Relaxed point defects in BN (F-43m)

Each is one defect in a periodic cell, named by the atoms that it adds and removes. Nearby atoms may have rearranged, and its site needn't be the most stable one. Unless it was free, the lattice is the bulk crystal's, which may come from another functional.

Co in place of one B atom (B63CoN64, atomic moments summing to 3.6 μB), loosely relaxed in r2SCAN:
128
Lattice="-7.2195 0 7.2195 0 7.2195 7.2195 -7.2195 7.2195 0" pbc="T T T"
B -3.609 3.609 0
Co -7.22 7.219 0.009
B -3.614 1.806 1.806
B -1.803 3.609 1.806
B -3.606 5.413 1.806
N -2.707 2.706 2.706
N -4.513 4.512 2.706
N -6.319 6.318 2.704
N -8.119 8.12 2.704
B -3.61 0.001 3.611
B -5.416 1.806 3.61
B -3.61 3.609 3.61
B -9.029 5.411 3.617
B -5.417 5.413 3.61
B -1.803 5.413 3.61
B -7.219 7.219 3.61
B -3.609 7.218 3.611
B -9.022 9.024 3.611
B -5.41 9.026 3.617
N -4.512 2.707 4.512
N -6.318 4.511 4.51
N -2.707 4.511 4.512
N -8.122 6.317 4.511
N -4.515 6.314 4.51
N -9.924 8.123 4.51
N -6.317 8.122 4.511
N -8.121 9.927 4.51
B -9.028 3.615 5.413
B -5.417 3.609 5.415
B -10.82 5.41 5.412
B -7.22 5.414 5.415
B -3.613 5.414 5.414
B -9.023 7.22 5.415
B -5.416 7.218 5.415
B -10.825 9.024 5.414
B -7.219 9.024 5.415
B -3.619 9.027 5.412
B -9.022 10.828 5.415
B -5.41 10.823 5.413
N -6.319 2.704 6.317
N -8.121 4.512 6.316
N -4.513 4.51 6.313
N -9.924 6.316 6.315
N -6.317 6.316 6.316
N -2.711 6.316 6.316
N -11.727 8.121 6.316
N -8.121 8.122 6.316
N -4.516 8.122 6.316
N -9.926 9.928 6.313
N -6.317 9.927 6.316
N -8.12 11.733 6.316
B -7.219 3.608 7.22
B -3.61 3.609 7.22
B -9.023 5.413 7.221
B -5.414 5.412 7.219
B -10.826 7.219 7.22
B -7.22 7.219 7.22
B -3.613 7.219 7.22
B -9.024 9.025 7.219
B -5.416 9.025 7.222
B -12.599 9.056 7.234
B -7.22 10.83 7.22
B -9.059 12.601 7.233
N -8.12 2.705 8.119
N -9.924 4.511 8.123
N -6.317 4.511 8.121
N -11.727 6.316 8.12
N -8.121 6.316 8.121
N -4.515 6.316 8.121
N -9.924 8.122 8.121
N -6.318 8.121 8.121
N -2.712 8.122 8.12
N -11.707 9.949 8.124
N -8.122 9.926 8.12
N -4.514 9.928 8.123
N -9.951 11.709 8.124
N -6.319 11.733 8.12
N -13.389 8.243 8.245
N -8.27 13.414 8.245
B -7.219 5.413 9.026
B -3.62 5.41 9.029
B -9.023 7.218 9.026
B -5.415 7.22 9.026
B -14.419 9.045 9.047
B -10.819 9.028 9.029
B -7.22 9.024 9.025
B -12.63 10.835 9.028
B -9.028 10.822 9.028
B -5.417 10.829 9.026
B -7.239 12.611 9.047
B -12.595 7.232 9.06
B -9.063 14.425 9.06
N -8.122 4.511 9.926
N -9.924 6.314 9.926
N -6.317 6.317 9.926
N -11.705 8.124 9.95
N -8.121 8.121 9.926
N -4.514 8.124 9.926
N -13.534 9.943 9.943
N -9.926 9.927 9.927
N -6.318 9.927 9.926
N -11.733 11.731 9.927
N -8.124 11.713 9.943
N -9.953 13.533 9.95
B -7.219 7.219 10.832
B -9.028 9.026 10.823
B -14.434 10.828 10.829
B -10.83 10.829 10.83
B -7.224 10.829 10.83
B -12.63 12.631 10.824
N -8.12 6.316 11.731
N -9.951 8.125 11.708
N -6.319 8.121 11.731
N -11.732 9.927 11.731
N -8.124 9.943 11.714
N -13.535 11.714 11.714
N -9.926 11.73 11.73
N -11.707 13.533 11.708
B -9.059 7.233 12.601
B -7.24 9.045 12.613
B -14.418 12.613 12.614
B -12.599 14.424 12.601
N -8.267 8.243 13.414
N -13.392 13.415 13.414
N -9.952 9.948 13.533
N -11.706 11.708 13.533
B -9.06 9.057 14.423
B -12.598 12.6 14.423

Co in place of one B atom (B63CoN64, charge -2, atomic moments summing to 1.8 μB), loosely relaxed in r2SCAN:
128
Lattice="-7.2195 0 7.2195 0 7.2195 7.2195 -7.2195 7.2195 0" pbc="T T T"
N -2.706 2.705 2.707
N -4.514 4.512 2.707
N -6.319 6.319 2.71
N -8.119 8.119 2.71
B -3.61 3.609 3.612
B -5.422 5.421 3.607
B -7.219 7.219 3.601
B -9.017 9.016 3.608
N -4.513 2.706 4.515
N -6.317 4.513 4.514
N -2.706 4.512 4.515
N -8.123 6.315 4.512
N -4.515 6.317 4.514
N -9.925 8.121 4.513
N -6.316 8.123 4.512
N -8.121 9.924 4.513
B -5.421 3.607 5.423
B -7.222 5.413 5.414
B -3.607 5.421 5.421
B -9.026 7.216 5.414
B -5.414 7.222 5.414
B -10.832 9.017 5.422
B -7.217 9.025 5.415
B -9.017 10.831 5.422
N -6.32 2.711 6.319
N -8.123 4.512 6.316
N -4.513 4.514 6.318
N -9.926 6.315 6.316
N -6.317 6.317 6.318
N -2.712 6.319 6.319
N -11.728 8.118 6.319
N -8.121 8.12 6.318
N -4.514 8.123 6.317
N -9.926 9.925 6.318
N -6.315 9.925 6.315
N -8.119 11.726 6.319
B -7.221 3.601 7.223
B -9.027 5.412 7.22
B -5.413 5.412 7.225
B -10.837 7.217 7.223
B -7.219 7.218 7.222
B -3.602 7.221 7.223
B -9.026 9.025 7.225
B -5.413 9.026 7.221
B -10.829 10.829 7.23
B -7.217 10.836 7.223
B -12.627 9.031 7.258
B -9.03 12.626 7.257
N -8.121 2.714 8.121
N -9.924 4.514 8.124
N -6.316 4.512 8.124
N -11.724 6.318 8.121
N -8.121 6.317 8.122
N -4.512 6.315 8.123
N -9.926 8.122 8.124
N -6.318 8.12 8.122
N -2.714 8.12 8.121
N -8.123 9.926 8.124
N -4.514 9.925 8.123
N -11.707 9.951 8.124
N -9.951 11.707 8.123
N -6.318 11.724 8.121
N -13.399 8.26 8.262
N -8.259 13.397 8.262
B -9.018 3.607 9.021
B -10.83 5.42 9.021
B -7.217 5.413 9.029
B -12.634 7.249 9.025
B -9.025 7.221 9.028
B -5.412 7.217 9.028
B -14.409 9.024 9.024
B -10.83 9.028 9.032
B -7.221 9.026 9.028
B -3.608 9.017 9.021
B -12.63 10.827 9.032
B -9.029 10.83 9.032
B -5.422 10.829 9.021
B -10.828 12.629 9.032
B -7.249 12.634 9.024
B -9.024 14.409 9.025
N -8.121 4.515 9.927
N -9.924 6.318 9.927
N -6.315 6.315 9.927
N -8.122 8.123 9.927
N -4.515 8.12 9.928
N -9.928 9.927 9.926
N -6.318 9.924 9.928
N -11.731 11.73 9.926
N -11.707 8.122 9.951
N -13.535 9.95 9.951
N -8.123 11.707 9.95
N -9.95 13.534 9.95
B -9.018 5.42 10.837
B -10.832 7.228 10.83
B -7.219 7.219 10.842
B -12.629 9.029 10.829
B -9.031 9.031 10.829
B -5.421 9.018 10.837
B -14.429 10.826 10.828
B -10.83 10.829 10.83
B -7.23 10.833 10.829
B -12.627 12.626 10.829
B -9.029 12.628 10.829
B -10.825 14.429 10.829
N -8.119 6.319 11.733
N -9.956 8.127 11.701
N -6.32 8.118 11.733
N -11.731 9.926 11.729
N -8.127 9.956 11.701
N -13.532 11.701 11.701
N -9.927 11.731 11.729
N -11.702 13.53 11.701
B -9.045 7.256 12.624
B -10.831 9.033 12.632
B -7.257 9.045 12.625
B -12.624 10.827 12.631
B -9.034 10.83 12.632
B -14.402 12.613 12.625
B -10.827 12.624 12.632
B -12.613 14.401 12.624
N -8.298 8.299 13.38
N -13.36 13.358 13.38
N -9.959 9.959 13.536
N -11.699 11.699 13.537
Co -7.22 7.219 14.355
B -9.03 9.031 14.417
B -10.829 10.829 14.43
B -12.628 12.627 14.417

Co in place of one B atom (B63CoN64, charge -4), loosely relaxed in r2SCAN:
128
Lattice="-7.2195 0 7.2195 0 7.2195 7.2195 -7.2195 7.2195 0" pbc="T T T"
N -2.705 2.704 2.703
N -4.514 4.515 2.704
N -6.319 6.318 2.718
N -8.119 8.119 2.718
B -3.61 3.609 3.608
B -5.425 5.424 3.606
B -7.22 7.218 3.602
B -9.013 9.014 3.606
N -4.512 2.707 4.512
N -6.318 4.512 4.512
N -2.707 4.513 4.511
N -8.125 6.314 4.514
N -4.512 6.317 4.511
N -9.925 8.121 4.511
N -6.315 8.123 4.513
N -8.121 9.926 4.511
B -5.424 3.604 5.427
B -7.222 5.41 5.41
B -3.606 5.423 5.427
B -9.029 7.216 5.411
B -5.41 7.221 5.41
B -10.833 9.014 5.427
B -7.216 9.028 5.41
B -9.017 10.832 5.426
N -6.319 2.721 6.319
N -8.123 4.514 6.314
N -4.513 4.512 6.316
N -9.924 6.314 6.313
N -6.318 6.317 6.317
N -2.722 6.318 6.318
N -11.717 8.121 6.319
N -8.12 8.121 6.316
N -4.515 8.123 6.314
N -9.926 9.925 6.317
N -6.315 9.924 6.313
N -8.122 11.715 6.317
B -7.219 3.601 7.221
B -9.029 5.41 7.216
B -5.409 5.409 7.223
B -10.836 7.218 7.22
B -7.22 7.219 7.222
B -3.602 7.219 7.221
B -12.654 9.005 7.242
B -9.029 9.028 7.223
B -5.411 9.028 7.216
B -10.829 10.829 7.234
B -7.219 10.838 7.221
B -9.004 12.653 7.241
N -8.118 2.718 8.118
N -9.926 4.513 8.12
N -6.314 4.514 8.124
N -11.719 6.32 8.118
N -8.122 6.316 8.12
N -4.515 6.314 8.123
N -9.925 8.124 8.123
N -6.318 8.121 8.12
N -2.719 8.117 8.118
N -8.124 9.925 8.123
N -4.513 9.926 8.119
N -11.706 9.95 8.123
N -9.951 11.707 8.121
N -6.32 11.718 8.12
N -13.386 8.273 8.275
N -8.273 13.385 8.274
B -9.013 3.605 9.015
B -10.832 5.426 9.015
B -7.216 5.409 9.031
B -12.657 7.239 9.004
B -9.03 7.222 9.03
B -5.409 7.216 9.03
B -14.418 9 9.003
B -10.835 9.031 9.033
B -7.224 9.028 9.03
B -3.606 9.013 9.015
B -12.626 10.822 9.033
B -9.031 10.836 9.033
B -5.425 10.832 9.017
B -10.822 12.626 9.032
B -7.24 12.658 9.002
B -9.002 14.417 9.005
N -8.121 4.511 9.924
N -9.926 6.318 9.925
N -6.313 6.314 9.923
N -8.124 8.123 9.924
N -4.513 8.122 9.924
N -9.927 9.927 9.927
N -6.318 9.925 9.924
N -11.732 11.732 9.927
N -11.706 8.124 9.952
N -13.533 9.952 9.953
N -8.123 11.705 9.952
N -9.954 13.534 9.953
B -9.014 5.423 10.832
B -10.829 7.236 10.831
B -7.219 7.218 10.838
B -12.627 9.031 10.824
B -9.03 9.03 10.837
B -5.424 9.014 10.833
B -14.421 10.828 10.83
B -10.829 10.829 10.831
B -7.237 10.829 10.831
B -12.629 12.627 10.838
B -9.03 12.626 10.823
B -10.83 14.423 10.832
N -8.121 6.318 11.715
N -9.951 8.122 11.705
N -6.319 8.12 11.715
N -11.73 9.928 11.732
N -8.122 9.951 11.705
N -13.538 11.705 11.706
N -9.928 11.731 11.731
N -11.706 13.535 11.705
B -10.823 9.029 12.63
B -12.628 10.837 12.63
B -9.03 10.822 12.629
B -10.837 12.627 12.63
B -9.003 7.239 12.656
B -7.238 9 12.659
B -14.42 12.656 12.659
B -12.656 14.42 12.658
N -8.278 8.277 13.383
N -13.381 13.38 13.382
N -9.954 9.953 13.533
N -11.704 11.703 13.536
Co -7.218 7.22 14.427
B -8.998 8.997 14.422
B -10.828 10.828 14.42
B -12.662 12.661 14.423

Co in place of one B atom (B63CoN64, charge -3, atomic moments summing to 1.1 μB), loosely relaxed in r2SCAN:
128
Lattice="-7.2195 0 7.2195 0 7.2195 7.2195 -7.2195 7.2195 0" pbc="T T T"
N -2.706 2.705 2.705
N -4.514 4.514 2.705
N -6.321 6.32 2.709
N -8.118 8.117 2.71
B -3.61 3.609 3.609
B -5.424 5.423 3.603
B -7.219 7.219 3.6
B -9.015 9.015 3.603
N -4.513 2.705 4.513
N -6.317 4.513 4.511
N -2.706 4.513 4.513
N -8.123 6.316 4.514
N -4.514 6.317 4.51
N -9.925 8.121 4.51
N -6.316 8.122 4.514
N -8.121 9.925 4.511
B -5.423 3.606 5.426
B -7.221 5.411 5.413
B -3.606 5.423 5.426
B -9.027 7.218 5.413
B -5.411 7.221 5.412
B -10.832 9.015 5.426
B -7.218 9.027 5.413
B -9.016 10.832 5.426
N -6.32 2.718 6.319
N -8.123 4.514 6.315
N -4.512 4.512 6.317
N -9.925 6.315 6.315
N -6.317 6.317 6.317
N -2.718 6.319 6.32
N -11.72 8.119 6.319
N -8.121 8.121 6.317
N -4.515 8.123 6.315
N -9.926 9.926 6.317
N -6.315 9.924 6.315
N -8.119 11.72 6.319
B -7.22 3.602 7.221
B -9.028 5.411 7.218
B -5.411 5.41 7.222
B -10.837 7.218 7.22
B -7.219 7.219 7.22
B -3.602 7.22 7.221
B -12.642 9.016 7.246
B -9.028 9.027 7.222
B -5.412 9.027 7.218
B -10.829 10.828 7.233
B -7.219 10.836 7.221
B -9.018 12.639 7.248
N -8.119 2.715 8.12
N -9.925 4.513 8.122
N -6.315 4.515 8.123
N -11.724 6.319 8.121
N -8.121 6.317 8.121
N -4.515 6.315 8.123
N -9.924 8.122 8.123
N -6.318 8.121 8.12
N -2.716 8.118 8.121
N -8.123 9.923 8.123
N -4.513 9.926 8.122
N -11.707 9.951 8.123
N -9.953 11.706 8.124
N -6.32 11.723 8.12
N -13.391 8.268 8.262
N -8.269 13.388 8.262
B -9.015 3.606 9.02
B -10.832 5.423 9.02
B -7.217 5.411 9.031
B -9.028 7.221 9.031
B -5.411 7.218 9.031
B -12.64 7.251 9.018
B -14.409 9.017 9.017
B -10.832 9.031 9.031
B -7.221 9.027 9.031
B -3.607 9.015 9.02
B -12.627 10.826 9.031
B -9.031 10.831 9.031
B -5.424 10.832 9.021
B -10.826 12.627 9.031
B -7.25 12.639 9.017
B -9.017 14.408 9.017
N -8.122 4.513 9.927
N -9.926 6.317 9.927
N -6.315 6.315 9.924
N -8.123 8.122 9.924
N -4.512 8.121 9.927
N -9.928 9.927 9.926
N -6.318 9.926 9.927
N -11.731 11.731 9.926
N -11.707 8.126 9.952
N -13.532 9.95 9.952
N -8.127 11.707 9.952
N -9.95 13.532 9.952
B -9.016 5.422 10.835
B -10.83 7.233 10.829
B -7.219 7.219 10.839
B -12.629 9.029 10.828
B -9.03 9.03 10.829
B -5.423 9.015 10.834
B -14.425 10.827 10.828
B -10.829 10.829 10.829
B -7.234 10.83 10.83
B -12.628 12.628 10.83
B -9.03 12.628 10.828
B -10.828 14.425 10.829
N -8.118 6.32 11.73
N -9.952 8.127 11.702
N -6.32 8.118 11.727
N -11.73 9.927 11.73
N -8.126 9.951 11.703
N -13.532 11.705 11.702
N -9.928 11.73 11.73
N -11.706 13.533 11.703
B -9.029 7.249 12.647
B -10.828 9.031 12.632
B -7.248 9.025 12.649
B -12.626 10.83 12.631
B -9.031 10.827 12.631
B -14.408 12.629 12.647
B -10.831 12.627 12.631
B -12.633 14.41 12.649
N -8.294 8.293 13.391
N -13.365 13.362 13.39
N -9.958 9.958 13.534
N -11.699 11.699 13.534
Co -7.217 7.219 14.377
B -9.024 9.022 14.417
B -10.828 10.829 14.424
B -12.634 12.633 14.416

Co in place of one B atom (B63CoN64, charge -1, atomic moments summing to 2.7 μB), loosely relaxed in r2SCAN:
128
Lattice="-7.2195 0 7.2195 0 7.2195 7.2195 -7.2195 7.2195 0" pbc="T T T"
Co -7.22 7.219 0.002
N -2.707 2.705 2.705
N -4.513 4.513 2.705
N -6.319 6.319 2.707
N -8.12 8.119 2.708
B -3.61 3.609 3.61
B -5.418 5.417 3.609
B -7.219 7.219 3.606
B -9.021 9.021 3.609
N -4.512 2.706 4.512
N -6.317 4.513 4.513
N -2.707 4.512 4.512
N -8.123 6.316 4.512
N -4.514 6.316 4.512
N -9.925 8.121 4.512
N -6.316 8.123 4.512
N -8.121 9.925 4.512
B -5.418 3.608 5.418
B -7.221 5.414 5.415
B -3.609 5.418 5.418
B -9.025 7.218 5.415
B -5.414 7.22 5.415
B -10.83 9.02 5.418
B -7.218 9.024 5.415
B -9.021 10.83 5.418
N -6.319 2.708 6.318
N -8.123 4.512 6.315
N -4.513 4.513 6.315
N -9.927 6.315 6.315
N -6.317 6.317 6.316
N -2.709 6.318 6.318
N -11.73 8.12 6.318
N -8.121 8.121 6.316
N -4.513 8.123 6.316
N -9.925 9.925 6.316
N -6.316 9.927 6.315
N -8.12 11.729 6.318
B -7.219 3.604 7.221
B -9.025 5.414 7.219
B -5.414 5.413 7.221
B -10.834 7.219 7.221
B -7.22 7.219 7.22
B -3.605 7.219 7.221
B -12.613 9.044 7.249
B -9.025 9.024 7.221
B -5.414 9.024 7.219
B -10.829 10.829 7.225
B -7.219 10.834 7.221
B -9.044 12.613 7.248
N -8.12 2.709 8.119
N -9.925 4.513 8.121
N -6.315 4.512 8.122
N -11.729 6.318 8.119
N -8.121 6.317 8.121
N -4.513 6.315 8.122
N -9.926 8.123 8.122
N -6.318 8.121 8.12
N -2.71 8.12 8.119
N -8.123 9.926 8.122
N -4.514 9.926 8.12
N -11.706 9.952 8.124
N -9.952 11.706 8.124
N -6.318 11.729 8.119
N -13.395 8.264 8.265
N -8.264 13.393 8.265
B -9.021 3.608 9.022
B -10.829 5.417 9.022
B -7.218 5.414 9.026
B -12.613 7.247 9.046
B -9.025 7.22 9.026
B -5.414 7.218 9.026
B -14.411 9.045 9.046
B -10.825 9.029 9.031
B -7.221 9.024 9.025
B -3.609 9.021 9.022
B -12.629 10.833 9.031
B -9.029 10.825 9.031
B -5.418 10.83 9.023
B -10.833 12.628 9.031
B -7.248 12.612 9.046
B -9.045 14.41 9.046
N -8.122 4.514 9.925
N -9.925 6.317 9.925
N -6.315 6.315 9.925
N -8.123 8.122 9.926
N -4.514 8.121 9.925
N -9.927 9.927 9.927
N -6.318 9.924 9.925
N -11.731 11.731 9.927
N -11.706 8.124 9.952
N -13.534 9.951 9.951
N -8.125 11.705 9.951
N -9.952 13.533 9.951
B -9.021 5.417 10.832
B -10.829 7.224 10.83
B -7.219 7.219 10.835
B -12.629 9.029 10.834
B -9.029 9.029 10.826
B -5.418 9.021 10.832
B -14.434 10.828 10.829
B -10.83 10.829 10.83
B -7.225 10.829 10.83
B -12.629 12.628 10.827
B -9.029 12.628 10.834
B -10.829 14.433 10.83
N -8.12 6.318 11.729
N -9.952 8.124 11.705
N -6.319 8.119 11.729
N -11.731 9.927 11.73
N -8.125 9.951 11.705
N -13.534 11.705 11.705
N -9.927 11.73 11.73
N -11.706 13.533 11.705
B -9.046 7.248 12.614
B -10.834 9.029 12.63
B -7.249 9.045 12.614
B -12.628 10.825 12.629
B -9.03 10.833 12.63
B -14.409 12.612 12.614
B -10.825 12.628 12.63
B -12.612 14.409 12.614
N -8.267 8.267 13.392
N -13.392 13.391 13.392
N -9.952 9.952 13.532
N -11.706 11.705 13.533
B -9.046 9.045 14.41
B -10.828 10.828 14.434
B -12.612 12.612 14.41
